Relaxed surfaces of YAl3C3 (P-31m)

Miller indices refer to the conventional cell with roughly a = 5.9 Å, c = 5.9 Å. A slab's termination, or an adsorbate's site, needn't be the most stable one. Unless it was free, the lattice is the bulk crystal's, which may come from another functional.

A (0001) slab (12 Al, 12 C and 4 Y atoms), relaxed in r2SCAN:
28
Lattice="5.9349 0 0 -2.9675 5.1398 0 0 0 27.5135" pbc="T T F"
Y 2.967 1.713 8.03
C 2.011 0.112 9.413
C 4.833 1.685 9.413
C 2.059 3.342 9.413
Al 0.853 1.755 9.807
Al -1.874 3.523 9.807
Al 1.021 5.001 9.807
Al 1.904 0.063 11.574
Al 4.929 1.618 11.574
Al 2.07 3.46 11.574
C 0.991 1.793 12.014
C -1.911 3.385 12.014
C 0.919 5.102 12.014
Y 0 3.427 13.688
Y 2.967 1.713 13.825
C 2.048 0.038 15.5
C 4.878 1.755 15.5
C 1.976 3.347 15.5
Al 0.898 1.68 15.94
Al -1.961 3.522 15.94
Al 1.063 5.077 15.94
Al 1.947 0.139 17.707
Al 4.841 1.616 17.707
Al 2.114 3.384 17.707
C 0.908 1.797 18.1
C -1.865 3.454 18.1
C 0.957 5.028 18.1
Y 0 3.427 19.483

A (0001) slab (12 Al, 12 C and 4 Y atoms), relaxed in r2SCAN:
28
Lattice="5.9349 0 0 -2.9675 5.1398 0 0 0 25.7796" pbc="T T F"
Al 1.856 0 7.698
Al -0.928 1.608 7.698
Al 2.039 3.532 7.698
C 3.872 0 8.089
C 1.032 1.787 8.089
C -1.936 3.353 8.089
Y 2.967 1.713 9.833
Y 0 3.427 9.833
C 2.036 0 11.573
C -1.018 1.764 11.573
C 1.949 3.376 11.573
Al 4.015 0 12.021
Al 0.96 1.663 12.021
Al -2.007 3.477 12.021
Al 1.92 0 13.758
Al -0.96 1.663 13.758
Al 2.007 3.477 13.758
C 3.899 0 14.206
C 1.018 1.764 14.206
C -1.949 3.376 14.206
Y 2.967 1.713 15.946
Y 0 3.427 15.946
C 2.063 0 17.691
C -1.032 1.787 17.691
C 1.936 3.353 17.691
Al 4.079 0 18.082
Al 0.928 1.608 18.082
Al -2.039 3.532 18.082

A (2-1-11) slab (24 Al, 24 C and 8 Y atoms), relaxed in r2SCAN:
56
Lattice="8.5156 0 0 2.3111 8.196 0 0 0 25.0067" pbc="T T F"
Al 2.21 1.673 7.887
Al 8.883 4.516 7.952
Al 6.757 7.324 7.952
C 7.092 5.369 8.267
Y 6.493 2.598 8.384
C 9.112 2.651 8.388
Y 4.262 5.544 8.384
C 5.025 8.051 8.388
C 3.851 2.915 8.511
C 5.857 0.275 8.785
C 1.855 5.562 8.785
Al 8.751 6.624 9.277
Al 4.166 1.184 9.452
Al 2.271 3.689 9.452
Al 8.764 2.282 10.335
Al 6.649 5.034 10.291
Al 4.575 7.816 10.335
C 7.038 3.144 10.957
C 4.936 5.921 10.957
C 0.56 0.424 11.078
Y 6.46 0.608 11.188
Y 2.338 6.053 11.188
C 8.224 6.226 11.22
C 3.83 0.697 11.389
C 1.71 3.497 11.389
Al 2.125 1.609 11.974
Al 8.516 4.406 12.028
Al 6.551 7.001 12.028
Al 0.186 0.141 13.033
Al 6.586 2.945 12.979
Al 4.622 5.54 12.979
C 6.997 1.053 13.617
C 2.912 6.448 13.617
Y 4.367 1.142 13.818
C 4.913 3.72 13.787
Y 2.284 3.893 13.818
C 1.751 1.326 13.929
C 8.202 4.025 14.05
C 6.1 6.802 14.05
Al 8.563 2.129 14.672
Al 6.488 4.912 14.716
Al 4.373 7.664 14.672
Al 6.66 0.565 15.555
Al 2.351 6.257 15.555
Al 4.387 3.321 15.73
C 4.97 1.474 16.222
C 2.768 4.383 16.222
C 9.287 7.031 16.495
C 8.113 1.895 16.619
Y 8.876 4.401 16.623
C 4.026 7.295 16.619
Y 6.645 7.348 16.623
C 6.046 4.577 16.739
Al 0.101 0.077 17.12
Al 6.381 2.622 17.055
Al 4.255 5.43 17.055
